Relaxed structures from a DFT study of an adlayer of atomic Al on Ir(211)

They can include metastable forms and reference structures, such as a clean host or a free molecule. Learned potentials proposed many of the starting structures, and made any amorphous part.

A slab (Al10Ir72), relaxed in rev-vdW-DF2 with the first 36 atoms held:
82
Lattice="10.5678 0 0 -2.1136 10.3543 0 0 0 25" pbc="T T F"
Ir 9.511 0.863 6
Ir 7.397 2.589 6
Ir 5.284 4.314 6
Ir 3.17 6.04 6
Ir 1.057 7.766 6
Ir -1.057 9.492 6
Ir 3.523 0 6.788
Ir 1.409 1.726 6.788
Ir -0.705 3.451 6.788
Ir 7.75 5.177 6.788
Ir 5.636 6.903 6.788
Ir 3.523 8.629 6.788
Ir 5.988 0.863 7.575
Ir 3.875 2.589 7.575
Ir 1.761 4.314 7.575
Ir -0.352 6.04 7.575
Ir 8.102 7.766 7.575
Ir 5.988 9.492 7.575
Ir 0 0 8.363
Ir 8.454 1.726 8.363
Ir 6.341 3.451 8.363
Ir 4.227 5.177 8.363
Ir 2.114 6.903 8.363
Ir 0 8.629 8.363
Ir 2.466 0.863 9.151
Ir 0.352 2.589 9.151
Ir 8.806 4.314 9.151
Ir 6.693 6.04 9.151
Ir 4.579 7.766 9.151
Ir 2.466 9.492 9.151
Ir 7.045 0 9.938
Ir 4.932 1.726 9.938
Ir 2.818 3.451 9.938
Ir 0.705 5.177 9.938
Ir -1.409 6.903 9.938
Ir 7.045 8.629 9.938
Ir 9.498 0.846 10.669
Ir 7.385 2.571 10.67
Ir 5.273 4.303 10.665
Ir 3.161 6.027 10.665
Ir 1.043 7.75 10.67
Ir -1.071 9.476 10.669
Ir 1.398 1.713 11.503
Ir 9.849 3.435 11.46
Ir 7.742 5.15 11.49
Ir 5.627 6.891 11.469
Ir 3.498 8.616 11.49
Ir 1.396 10.337 11.46
Ir 5.987 0.856 12.296
Ir 3.871 2.584 12.292
Ir 1.757 4.309 12.292
Ir -0.359 6.037 12.296
Ir 8.098 7.757 12.305
Ir 5.981 9.486 12.305
Ir 0.005 0.006 13.031
Ir 8.472 1.744 13.044
Ir 6.34 3.451 13.039
Ir 4.237 5.189 13.035
Ir 2.114 6.902 13.039
Ir 0.014 8.65 13.044
Ir 2.466 0.831 13.883
Ir 0.321 2.583 13.883
Ir 8.807 4.288 13.875
Ir 6.674 6.015 13.876
Ir 4.559 7.742 13.875
Ir 2.44 9.486 13.875
Ir 4.937 1.74 14.615
Ir 0.717 5.185 14.615
Ir 7.046 0.032 14.682
Ir 2.817 3.451 14.665
Ir -1.378 6.91 14.682
Ir 7.055 8.641 14.651
Al 9.447 0.764 15.271
Al 7.307 2.507 15.279
Al 5.191 4.199 15.281
Al 3.076 5.926 15.281
Al 0.995 7.66 15.279
Al -1.141 9.408 15.271
Al 1.45 1.775 15.989
Al 7.941 5.18 16.049
Al 3.488 8.816 16.049
Al 5.745 7.035 16.08

A slab (Al12Ir72), relaxed in rev-vdW-DF2 with the first 36 atoms held:
84
Lattice="10.5678 0 0 -2.1136 10.3543 0 0 0 25" pbc="T T F"
Ir 9.511 0.863 6
Ir 7.397 2.589 6
Ir 5.284 4.314 6
Ir 3.17 6.04 6
Ir 1.057 7.766 6
Ir -1.057 9.492 6
Ir 3.523 0 6.788
Ir 1.409 1.726 6.788
Ir -0.705 3.451 6.788
Ir 7.75 5.177 6.788
Ir 5.636 6.903 6.788
Ir 3.523 8.629 6.788
Ir 5.988 0.863 7.575
Ir 3.875 2.589 7.575
Ir 1.761 4.314 7.575
Ir -0.352 6.04 7.575
Ir 8.102 7.766 7.575
Ir 5.988 9.492 7.575
Ir 0 0 8.363
Ir 8.454 1.726 8.363
Ir 6.341 3.451 8.363
Ir 4.227 5.177 8.363
Ir 2.114 6.903 8.363
Ir 0 8.629 8.363
Ir 2.466 0.863 9.151
Ir 0.352 2.589 9.151
Ir 8.806 4.314 9.151
Ir 6.693 6.04 9.151
Ir 4.579 7.766 9.151
Ir 2.466 9.492 9.151
Ir 7.045 0 9.938
Ir 4.932 1.726 9.938
Ir 2.818 3.451 9.938
Ir 0.705 5.177 9.938
Ir -1.409 6.903 9.938
Ir 7.045 8.629 9.938
Ir 9.5 0.849 10.666
Ir 7.386 2.574 10.666
Ir 5.273 4.3 10.666
Ir 3.159 6.026 10.666
Ir 1.046 7.752 10.666
Ir -1.068 9.477 10.666
Ir 1.403 1.718 11.48
Ir 9.858 3.443 11.48
Ir 7.744 5.169 11.48
Ir 5.63 6.894 11.479
Ir 3.517 8.62 11.479
Ir 1.403 10.346 11.48
Ir 5.989 0.863 12.305
Ir 3.876 2.589 12.306
Ir 1.762 4.314 12.306
Ir -0.351 6.04 12.306
Ir 8.103 7.766 12.305
Ir 5.989 9.492 12.305
Ir 0.011 0.013 13.038
Ir 8.466 1.739 13.038
Ir 6.352 3.464 13.038
Ir 4.239 5.19 13.038
Ir 2.125 6.916 13.038
Ir 0.012 8.641 13.038
Ir 2.446 0.837 13.85
Ir 0.332 2.563 13.851
Ir 8.787 4.289 13.85
Ir 6.674 6.015 13.85
Ir 4.56 7.741 13.851
Ir 2.447 9.466 13.85
Ir 7.072 0.03 14.716
Ir 4.958 1.756 14.717
Ir 2.845 3.482 14.716
Ir 0.731 5.208 14.717
Ir -1.383 6.934 14.717
Ir 7.071 8.659 14.716
Al 9.482 0.826 15.262
Al 7.369 2.552 15.262
Al 5.256 4.278 15.262
Al 3.142 6.004 15.262
Al 1.028 7.729 15.262
Al -1.086 9.455 15.262
Al 2.912 1.408 16.259
Al 0.801 3.134 16.259
Al 9.253 4.86 16.258
Al 7.138 6.585 16.259
Al 5.025 8.312 16.26
Al 2.914 10.035 16.259

A slab (Al12Ir72), relaxed in rev-vdW-DF2 with the first 36 atoms held:
84
Lattice="10.5678 0 0 -2.1136 10.3543 0 0 0 25" pbc="T T F"
Ir 9.511 0.863 6
Ir 7.397 2.589 6
Ir 5.284 4.314 6
Ir 3.17 6.04 6
Ir 1.057 7.766 6
Ir -1.057 9.492 6
Ir 3.523 0 6.788
Ir 1.409 1.726 6.788
Ir -0.705 3.451 6.788
Ir 7.75 5.177 6.788
Ir 5.636 6.903 6.788
Ir 3.523 8.629 6.788
Ir 5.988 0.863 7.575
Ir 3.875 2.589 7.575
Ir 1.761 4.314 7.575
Ir -0.352 6.04 7.575
Ir 8.102 7.766 7.575
Ir 5.988 9.492 7.575
Ir 0 0 8.363
Ir 8.454 1.726 8.363
Ir 6.341 3.451 8.363
Ir 4.227 5.177 8.363
Ir 2.114 6.903 8.363
Ir 0 8.629 8.363
Ir 2.466 0.863 9.151
Ir 0.352 2.589 9.151
Ir 8.806 4.314 9.151
Ir 6.693 6.04 9.151
Ir 4.579 7.766 9.151
Ir 2.466 9.492 9.151
Ir 7.045 0 9.938
Ir 4.932 1.726 9.938
Ir 2.818 3.451 9.938
Ir 0.705 5.177 9.938
Ir -1.409 6.903 9.938
Ir 7.045 8.629 9.938
Ir 9.497 0.846 10.668
Ir 7.383 2.571 10.668
Ir 5.27 4.297 10.668
Ir 3.156 6.023 10.668
Ir 1.043 7.749 10.668
Ir -1.071 9.474 10.668
Ir 1.4 1.715 11.477
Ir 9.855 3.441 11.477
Ir 7.741 5.166 11.477
Ir 5.628 6.892 11.477
Ir 3.514 8.618 11.477
Ir 1.4 10.344 11.477
Ir 5.985 0.859 12.304
Ir 3.871 2.584 12.304
Ir 1.758 4.31 12.304
Ir -0.356 6.036 12.304
Ir 8.098 7.761 12.304
Ir 5.985 9.487 12.304
Ir 0.011 0.013 13.03
Ir 8.465 1.739 13.03
Ir 6.351 3.465 13.03
Ir 4.238 5.19 13.03
Ir 2.124 6.916 13.03
Ir 0.011 8.642 13.03
Ir 2.441 0.833 13.894
Ir 0.328 2.559 13.894
Ir 8.782 4.284 13.894
Ir 6.669 6.01 13.894
Ir 4.555 7.736 13.894
Ir 2.441 9.462 13.894
Ir 7.062 0.021 14.667
Ir 4.949 1.746 14.667
Ir 2.835 3.472 14.667
Ir 0.721 5.198 14.667
Ir -1.392 6.924 14.667
Ir 7.062 8.649 14.667
Al 9.424 0.756 15.28
Al 7.31 2.482 15.28
Al 5.197 4.208 15.28
Al 3.083 5.933 15.28
Al 0.97 7.659 15.28
Al -1.144 9.385 15.28
Al 3.643 0.147 16.127
Al 1.53 1.873 16.127
Al -0.584 3.599 16.127
Al 7.87 5.324 16.127
Al 5.757 7.05 16.127
Al 3.643 8.776 16.127

A slab (Al13Ir72), relaxed in rev-vdW-DF2 with the first 36 atoms held:
85
Lattice="10.5678 0 0 -2.1136 10.3543 0 0 0 25" pbc="T T F"
Ir 9.511 0.863 6
Ir 7.397 2.589 6
Ir 5.284 4.314 6
Ir 3.17 6.04 6
Ir 1.057 7.766 6
Ir -1.057 9.492 6
Ir 3.523 0 6.788
Ir 1.409 1.726 6.788
Ir -0.705 3.451 6.788
Ir 7.75 5.177 6.788
Ir 5.636 6.903 6.788
Ir 3.523 8.629 6.788
Ir 5.988 0.863 7.575
Ir 3.875 2.589 7.575
Ir 1.761 4.314 7.575
Ir -0.352 6.04 7.575
Ir 8.102 7.766 7.575
Ir 5.988 9.492 7.575
Ir 0 0 8.363
Ir 8.454 1.726 8.363
Ir 6.341 3.451 8.363
Ir 4.227 5.177 8.363
Ir 2.114 6.903 8.363
Ir 0 8.629 8.363
Ir 2.466 0.863 9.151
Ir 0.352 2.589 9.151
Ir 8.806 4.314 9.151
Ir 6.693 6.04 9.151
Ir 4.579 7.766 9.151
Ir 2.466 9.492 9.151
Ir 7.045 0 9.938
Ir 4.932 1.726 9.938
Ir 2.818 3.451 9.938
Ir 0.705 5.177 9.938
Ir -1.409 6.903 9.938
Ir 7.045 8.629 9.938
Ir 9.497 0.848 10.66
Ir 7.38 2.579 10.663
Ir 5.271 4.306 10.667
Ir 3.165 6.026 10.667
Ir 1.051 7.747 10.663
Ir -1.069 9.475 10.66
Ir 1.399 1.713 11.467
Ir 9.852 3.446 11.472
Ir 7.734 5.174 11.493
Ir 5.629 6.895 11.533
Ir 3.522 8.613 11.493
Ir 1.406 10.342 11.472
Ir 5.982 0.867 12.29
Ir 3.869 2.584 12.287
Ir 1.758 4.308 12.287
Ir -0.347 6.035 12.29
Ir 8.103 7.763 12.314
Ir 5.986 9.492 12.314
Ir 0.009 0.011 13.012
Ir 8.455 1.75 13.013
Ir 6.34 3.477 13.043
Ir 2.138 6.907 13.043
Ir 0.023 8.634 13.013
Ir 4.234 5.185 13.056
Ir 2.439 0.808 13.825
Ir 0.304 2.551 13.825
Ir 8.766 4.295 13.852
Ir 2.455 9.448 13.852
Ir 6.671 6.025 13.972
Ir 4.569 7.741 13.972
Ir 7.084 0.097 14.679
Ir 4.922 1.71 14.708
Ir 2.765 3.386 14.654
Ir 0.691 5.165 14.708
Ir -1.322 6.96 14.679
Ir 7.136 8.739 14.767
Al 9.503 0.887 15.245
Al -1.032 9.489 15.245
Al 7.348 2.584 15.253
Al 5.114 4.115 15.261
Al 3.009 5.834 15.261
Al 1.062 7.716 15.253
Al 5.299 6.49 16.155
Al 2.878 1.36 16.256
Al 0.757 3.092 16.256
Al 9.225 4.846 16.256
Al 2.904 10.008 16.256
Al 7.734 7.072 16.581
Al 5.383 8.992 16.581

A slab (Al13Ir72), relaxed in rev-vdW-DF2 with the first 36 atoms held:
85
Lattice="10.5678 0 0 -2.1136 10.3543 0 0 0 25" pbc="T T F"
Ir 9.511 0.863 6
Ir 7.397 2.589 6
Ir 5.284 4.314 6
Ir 3.17 6.04 6
Ir 1.057 7.766 6
Ir -1.057 9.492 6
Ir 3.523 0 6.788
Ir 1.409 1.726 6.788
Ir -0.705 3.451 6.788
Ir 7.75 5.177 6.788
Ir 5.636 6.903 6.788
Ir 3.523 8.629 6.788
Ir 5.988 0.863 7.575
Ir 3.875 2.589 7.575
Ir 1.761 4.314 7.575
Ir -0.352 6.04 7.575
Ir 8.102 7.766 7.575
Ir 5.988 9.492 7.575
Ir 0 0 8.363
Ir 8.454 1.726 8.363
Ir 6.341 3.451 8.363
Ir 4.227 5.177 8.363
Ir 2.114 6.903 8.363
Ir 0 8.629 8.363
Ir 2.466 0.863 9.151
Ir 0.352 2.589 9.151
Ir 8.806 4.314 9.151
Ir 6.693 6.04 9.151
Ir 4.579 7.766 9.151
Ir 2.466 9.492 9.151
Ir 7.045 0 9.938
Ir 4.932 1.726 9.938
Ir 2.818 3.451 9.938
Ir 0.705 5.177 9.938
Ir -1.409 6.903 9.938
Ir 7.045 8.629 9.938
Ir 9.498 0.846 10.662
Ir 7.383 2.574 10.667
Ir 5.269 4.303 10.666
Ir 3.16 6.027 10.663
Ir 1.049 7.749 10.666
Ir -1.068 9.474 10.667
Ir 1.397 1.708 11.479
Ir 9.849 3.436 11.479
Ir 7.742 5.168 11.472
Ir 5.636 6.888 11.491
Ir 3.508 8.625 11.491
Ir 1.402 10.345 11.472
Ir 5.986 0.866 12.323
Ir 3.865 2.595 12.281
Ir 1.756 4.308 12.291
Ir -0.344 6.032 12.281
Ir 8.105 7.764 12.323
Ir 5.99 9.494 12.299
Ir 0.003 0.003 13.038
Ir 8.456 1.729 13.038
Ir 6.346 3.477 13.03
Ir 4.23 5.196 13.04
Ir 2.131 6.909 13.04
Ir 0.024 8.639 13.03
Ir 2.454 0.82 13.843
Ir 0.31 2.536 13.843
Ir 8.767 4.294 13.843
Ir 6.676 6.02 13.884
Ir 4.585 7.772 13.88
Ir 2.45 9.471 13.884
Ir 4.95 1.796 14.696
Ir 2.791 3.429 14.68
Ir 0.688 5.146 14.68
Ir -1.344 6.934 14.696
Ir 7.061 0.048 14.773
Ir 7.089 8.653 14.773
Al 7.39 2.585 15.236
Al -1.058 9.484 15.236
Al 9.465 0.807 15.268
Al 5.176 4.239 15.255
Al 3.028 5.865 15.293
Al 1.005 7.645 15.255
Al 5.536 6.798 16.041
Al 3.44 8.51 16.041
Al 2.9 1.372 16.248
Al 9.219 4.842 16.248
Al 0.768 3.097 16.257
Al 5.509 0.605 16.742
Al 7.945 7.244 16.742

A slab (Al13Ir72), relaxed in rev-vdW-DF2 with the first 36 atoms held:
85
Lattice="10.5678 0 0 -2.1136 10.3543 0 0 0 25" pbc="T T F"
Ir 9.511 0.863 6
Ir 7.397 2.589 6
Ir 5.284 4.314 6
Ir 3.17 6.04 6
Ir 1.057 7.766 6
Ir -1.057 9.492 6
Ir 3.523 0 6.788
Ir 1.409 1.726 6.788
Ir -0.705 3.451 6.788
Ir 7.75 5.177 6.788
Ir 5.636 6.903 6.788
Ir 3.523 8.629 6.788
Ir 5.988 0.863 7.575
Ir 3.875 2.589 7.575
Ir 1.761 4.314 7.575
Ir -0.352 6.04 7.575
Ir 8.102 7.766 7.575
Ir 5.988 9.492 7.575
Ir 0 0 8.363
Ir 8.454 1.726 8.363
Ir 6.341 3.451 8.363
Ir 4.227 5.177 8.363
Ir 2.114 6.903 8.363
Ir 0 8.629 8.363
Ir 2.466 0.863 9.151
Ir 0.352 2.589 9.151
Ir 8.806 4.314 9.151
Ir 6.693 6.04 9.151
Ir 4.579 7.766 9.151
Ir 2.466 9.492 9.151
Ir 7.045 0 9.938
Ir 4.932 1.726 9.938
Ir 2.818 3.451 9.938
Ir 0.705 5.177 9.938
Ir -1.409 6.903 9.938
Ir 7.045 8.629 9.938
Ir 9.498 0.848 10.665
Ir 7.382 2.574 10.668
Ir 5.271 4.299 10.67
Ir 3.159 6.022 10.668
Ir 1.044 7.75 10.665
Ir -1.07 9.476 10.668
Ir 1.399 1.712 11.478
Ir 9.856 3.439 11.474
Ir 7.742 5.171 11.487
Ir 5.632 6.894 11.487
Ir 3.512 8.619 11.474
Ir 1.397 10.342 11.478
Ir 5.984 0.86 12.302
Ir 3.874 2.587 12.296
Ir 1.759 4.31 12.302
Ir -0.346 6.031 12.292
Ir 8.101 7.765 12.325
Ir 5.979 9.496 12.292
Ir -0.002 0.013 13.026
Ir 8.463 1.747 13.028
Ir 6.353 3.466 13.033
Ir 4.239 5.192 13.033
Ir 2.132 6.916 13.028
Ir 0.013 8.629 13.026
Ir 2.44 0.831 13.891
Ir 0.322 2.557 13.897
Ir 8.791 4.287 13.89
Ir 6.658 5.997 13.926
Ir 4.556 7.745 13.89
Ir 2.44 9.455 13.897
Ir 7.061 0.025 14.665
Ir 4.936 1.736 14.653
Ir 2.827 3.458 14.653
Ir 0.726 5.198 14.665
Ir -1.374 6.932 14.734
Ir 7.066 8.669 14.734
Al -1.087 9.455 15.207
Al 9.415 0.788 15.265
Al 7.283 2.466 15.293
Al 5.172 4.178 15.296
Al 3.073 5.904 15.293
Al 1.002 7.656 15.265
Al -0.532 3.587 16.136
Al 7.788 5.112 16.1
Al 5.564 6.928 16.1
Al 3.62 8.825 16.136
Al 3.648 0.17 16.15
Al 1.55 1.882 16.15
Al 8.013 7.657 16.82

A slab (Al14Ir72), relaxed in rev-vdW-DF2 with the first 36 atoms held:
86
Lattice="10.5678 0 0 -2.1136 10.3543 0 0 0 25" pbc="T T F"
Ir 9.511 0.863 6
Ir 7.397 2.589 6
Ir 5.284 4.314 6
Ir 3.17 6.04 6
Ir 1.057 7.766 6
Ir -1.057 9.492 6
Ir 3.523 0 6.788
Ir 1.409 1.726 6.788
Ir -0.705 3.451 6.788
Ir 7.75 5.177 6.788
Ir 5.636 6.903 6.788
Ir 3.523 8.629 6.788
Ir 5.988 0.863 7.575
Ir 3.875 2.589 7.575
Ir 1.761 4.314 7.575
Ir -0.352 6.04 7.575
Ir 8.102 7.766 7.575
Ir 5.988 9.492 7.575
Ir 0 0 8.363
Ir 8.454 1.726 8.363
Ir 6.341 3.451 8.363
Ir 4.227 5.177 8.363
Ir 2.114 6.903 8.363
Ir 0 8.629 8.363
Ir 2.466 0.863 9.151
Ir 0.352 2.589 9.151
Ir 8.806 4.314 9.151
Ir 6.693 6.04 9.151
Ir 4.579 7.766 9.151
Ir 2.466 9.492 9.151
Ir 7.045 0 9.938
Ir 4.932 1.726 9.938
Ir 2.818 3.451 9.938
Ir 0.705 5.177 9.938
Ir -1.409 6.903 9.938
Ir 7.045 8.629 9.938
Ir 9.495 0.85 10.664
Ir 7.381 2.581 10.664
Ir 5.274 4.303 10.665
Ir 3.166 6.022 10.664
Ir 1.047 7.747 10.664
Ir -1.069 9.476 10.659
Ir 1.394 1.713 11.47
Ir 9.849 3.447 11.478
Ir 7.749 5.165 11.51
Ir 5.625 6.899 11.51
Ir 3.521 8.614 11.478
Ir 1.4 10.337 11.47
Ir 5.979 0.868 12.28
Ir 3.87 2.583 12.283
Ir 1.768 4.306 12.28
Ir -0.345 6.035 12.312
Ir 8.104 7.768 12.312
Ir 5.982 9.498 12.312
Ir -0.002 0.009 13.015
Ir 8.451 1.756 13.028
Ir 6.339 3.469 13.049
Ir 4.245 5.179 13.049
Ir 2.144 6.906 13.028
Ir 0.009 8.628 13.015
Ir 2.421 0.808 13.817
Ir 0.298 2.566 13.832
Ir 2.454 9.434 13.832
Ir 8.78 4.306 13.929
Ir 6.69 6.036 13.913
Ir 4.577 7.738 13.929
Ir 7.056 0.058 14.691
Ir 4.877 1.664 14.665
Ir 2.769 3.385 14.665
Ir 0.759 5.199 14.691
Ir -1.308 6.992 14.807
Ir 7.112 8.745 14.807
Al 9.491 0.899 15.236
Al 1.096 7.753 15.236
Al -1.035 9.518 15.235
Al 7.241 2.467 15.259
Al 5.078 4.062 15.306
Al 3.082 5.862 15.259
Al 7.496 4.912 16.096
Al 5.427 6.601 16.096
Al 0.744 3.084 16.249
Al 2.873 9.974 16.249
Al 2.861 1.347 16.258
Al -0.602 5.411 16.706
Al 5.422 9.121 16.706
Al 7.864 7.474 16.826

A slab (Al14Ir72), relaxed in rev-vdW-DF2 with the first 36 atoms held:
86
Lattice="10.5678 0 0 -2.1136 10.3543 0 0 0 25" pbc="T T F"
Ir 9.511 0.863 6
Ir 7.397 2.589 6
Ir 5.284 4.314 6
Ir 3.17 6.04 6
Ir 1.057 7.766 6
Ir -1.057 9.492 6
Ir 3.523 0 6.788
Ir 1.409 1.726 6.788
Ir -0.705 3.451 6.788
Ir 7.75 5.177 6.788
Ir 5.636 6.903 6.788
Ir 3.523 8.629 6.788
Ir 5.988 0.863 7.575
Ir 3.875 2.589 7.575
Ir 1.761 4.314 7.575
Ir -0.352 6.04 7.575
Ir 8.102 7.766 7.575
Ir 5.988 9.492 7.575
Ir 0 0 8.363
Ir 8.454 1.726 8.363
Ir 6.341 3.451 8.363
Ir 4.227 5.177 8.363
Ir 2.114 6.903 8.363
Ir 0 8.629 8.363
Ir 2.466 0.863 9.151
Ir 0.352 2.589 9.151
Ir 8.806 4.314 9.151
Ir 6.693 6.04 9.151
Ir 4.579 7.766 9.151
Ir 2.466 9.492 9.151
Ir 7.045 0 9.938
Ir 4.932 1.726 9.938
Ir 2.818 3.451 9.938
Ir 0.705 5.177 9.938
Ir -1.409 6.903 9.938
Ir 7.045 8.629 9.938
Ir 9.499 0.848 10.66
Ir 7.383 2.576 10.667
Ir 5.272 4.301 10.665
Ir 3.157 6.024 10.667
Ir 1.046 7.751 10.665
Ir -1.067 9.474 10.667
Ir 1.397 1.713 11.475
Ir 9.854 3.438 11.475
Ir 7.742 5.167 11.486
Ir 5.633 6.894 11.483
Ir 3.514 8.624 11.483
Ir 1.401 10.344 11.486
Ir 5.987 0.863 12.324
Ir 3.867 2.597 12.284
Ir 1.758 4.311 12.302
Ir -0.343 6.034 12.284
Ir 8.103 7.765 12.324
Ir 5.987 9.489 12.283
Ir 0.004 0.013 13.021
Ir 8.467 1.732 13.021
Ir 6.339 3.466 13.026
Ir 4.237 5.199 13.031
Ir 2.133 6.917 13.031
Ir 0.015 8.63 13.026
Ir 2.441 0.839 13.891
Ir 0.32 2.549 13.903
Ir 8.788 4.285 13.891
Ir 6.656 5.996 13.919
Ir 4.566 7.749 13.89
Ir 2.43 9.446 13.919
Ir 7.072 0.036 14.743
Ir 4.939 1.749 14.718
Ir 2.826 3.464 14.653
Ir 0.715 5.187 14.653
Ir -1.387 6.915 14.718
Ir 7.075 8.663 14.744
Al 9.444 0.78 15.248
Al 7.349 2.542 15.203
Al -1.092 9.434 15.203
Al 5.164 4.204 15.279
Al 3.051 5.894 15.308
Al 0.973 7.626 15.279
Al 3.476 0.051 16.12
Al 7.809 5.142 16.12
Al 5.613 6.9 16.095
Al 3.524 8.605 16.095
Al 1.53 1.929 16.16
Al -0.53 3.61 16.16
Al 5.917 0.794 16.844
Al 8.049 7.682 16.844

A slab (Al14Ir72), relaxed in rev-vdW-DF2 with the first 36 atoms held:
86
Lattice="10.5678 0 0 -2.1136 10.3543 0 0 0 25" pbc="T T F"
Ir 9.511 0.863 6
Ir 7.397 2.589 6
Ir 5.284 4.314 6
Ir 3.17 6.04 6
Ir 1.057 7.766 6
Ir -1.057 9.492 6
Ir 3.523 0 6.788
Ir 1.409 1.726 6.788
Ir -0.705 3.451 6.788
Ir 7.75 5.177 6.788
Ir 5.636 6.903 6.788
Ir 3.523 8.629 6.788
Ir 5.988 0.863 7.575
Ir 3.875 2.589 7.575
Ir 1.761 4.314 7.575
Ir -0.352 6.04 7.575
Ir 8.102 7.766 7.575
Ir 5.988 9.492 7.575
Ir 0 0 8.363
Ir 8.454 1.726 8.363
Ir 6.341 3.451 8.363
Ir 4.227 5.177 8.363
Ir 2.114 6.903 8.363
Ir 0 8.629 8.363
Ir 2.466 0.863 9.151
Ir 0.352 2.589 9.151
Ir 8.806 4.314 9.151
Ir 6.693 6.04 9.151
Ir 4.579 7.766 9.151
Ir 2.466 9.492 9.151
Ir 7.045 0 9.938
Ir 4.932 1.726 9.938
Ir 2.818 3.451 9.938
Ir 0.705 5.177 9.938
Ir -1.409 6.903 9.938
Ir 7.045 8.629 9.938
Ir 9.499 0.846 10.667
Ir 7.383 2.574 10.663
Ir 5.269 4.303 10.666
Ir 3.16 6.029 10.662
Ir 1.049 7.751 10.661
Ir -1.068 9.477 10.665
Ir 1.398 1.71 11.473
Ir 9.851 3.439 11.48
Ir 7.735 5.164 11.478
Ir 5.639 6.891 11.501
Ir 3.516 8.622 11.48
Ir 1.396 10.351 11.489
Ir 5.986 0.872 12.295
Ir 3.873 2.587 12.312
Ir 1.752 4.322 12.271
Ir -0.348 6.033 12.28
Ir 8.109 7.759 12.298
Ir 5.989 9.496 12.322
Ir 0.011 0.003 13.035
Ir 8.456 1.737 13.029
Ir 6.344 3.465 13.043
Ir 4.228 5.192 13.028
Ir 2.127 6.922 13.038
Ir 0.02 8.632 13.023
Ir 0.326 2.545 13.835
Ir 8.756 4.277 13.85
Ir 2.449 0.828 13.876
Ir 6.664 6.024 13.901
Ir 4.563 7.747 13.9
Ir 2.472 9.488 13.89
Ir 2.791 3.464 14.645
Ir 7.099 0.063 14.74
Ir 0.678 5.15 14.689
Ir -1.377 6.896 14.662
Ir 4.931 1.759 14.807
Ir 7.11 8.672 14.833
Al 9.526 0.891 15.231
Al 5.191 4.234 15.228
Al -1.078 9.404 15.222
Al 7.342 2.557 15.262
Al 3.022 5.89 15.262
Al 0.958 7.609 15.276
Al 5.438 6.731 16.087
Al 3.509 8.657 16.078
Al 1.325 10.229 16.066
Al 0.769 3.087 16.253
Al 9.214 4.806 16.252
Al 3.354 2.33 16.74
Al 7.898 7.129 16.739
Al 5.897 9.424 16.893

A slab (Al14Ir72), relaxed in rev-vdW-DF2 with the first 36 atoms held:
86
Lattice="10.5678 0 0 -2.1136 10.3543 0 0 0 25" pbc="T T F"
Ir 9.511 0.863 6
Ir 7.397 2.589 6
Ir 5.284 4.314 6
Ir 3.17 6.04 6
Ir 1.057 7.766 6
Ir -1.057 9.492 6
Ir 3.523 0 6.788
Ir 1.409 1.726 6.788
Ir -0.705 3.451 6.788
Ir 7.75 5.177 6.788
Ir 5.636 6.903 6.788
Ir 3.523 8.629 6.788
Ir 5.988 0.863 7.575
Ir 3.875 2.589 7.575
Ir 1.761 4.314 7.575
Ir -0.352 6.04 7.575
Ir 8.102 7.766 7.575
Ir 5.988 9.492 7.575
Ir 0 0 8.363
Ir 8.454 1.726 8.363
Ir 6.341 3.451 8.363
Ir 4.227 5.177 8.363
Ir 2.114 6.903 8.363
Ir 0 8.629 8.363
Ir 2.466 0.863 9.151
Ir 0.352 2.589 9.151
Ir 8.806 4.314 9.151
Ir 6.693 6.04 9.151
Ir 4.579 7.766 9.151
Ir 2.466 9.492 9.151
Ir 7.045 0 9.938
Ir 4.932 1.726 9.938
Ir 2.818 3.451 9.938
Ir 0.705 5.177 9.938
Ir -1.409 6.903 9.938
Ir 7.045 8.629 9.938
Ir 9.497 0.85 10.665
Ir 7.383 2.574 10.664
Ir 5.27 4.3 10.666
Ir 3.159 6.023 10.666
Ir 1.045 7.749 10.664
Ir -1.067 9.476 10.665
Ir 1.398 1.712 11.477
Ir 9.851 3.441 11.479
Ir 7.745 5.169 11.482
Ir 5.629 6.895 11.486
Ir 3.515 8.623 11.482
Ir 1.401 10.34 11.479
Ir 5.984 0.862 12.302
Ir 3.875 2.588 12.297
Ir 1.76 4.315 12.297
Ir -0.352 6.036 12.302
Ir 8.114 7.754 12.306
Ir 5.975 9.501 12.306
Ir 0.002 0.002 13.017
Ir 8.455 1.748 13.027
Ir 6.35 3.467 13.027
Ir 4.237 5.189 13.032
Ir 2.127 6.915 13.027
Ir 0.021 8.634 13.027
Ir 2.45 0.829 13.884
Ir 0.322 2.566 13.884
Ir 8.779 4.292 13.91
Ir 6.666 6.006 13.892
Ir 4.552 7.733 13.892
Ir 2.449 9.46 13.91
Ir 2.81 3.442 14.647
Ir 4.946 1.738 14.654
Ir 0.714 5.194 14.654
Ir 7.054 8.64 14.668
Ir 7.096 0.044 14.802
Ir -1.376 6.962 14.802
Al 9.484 0.833 15.201
Al -1.081 9.459 15.201
Al 7.285 2.511 15.28
Al 5.148 4.168 15.296
Al 3.054 5.877 15.296
Al 1.003 7.64 15.28
Al 1.519 1.861 16.149
Al 7.775 5.17 16.119
Al 5.547 6.794 16.085
Al 3.511 8.652 16.119
Al 3.658 0.208 16.154
Al -0.527 3.626 16.154
Al 8.006 7.717 16.944
Al 5.96 9.388 16.944
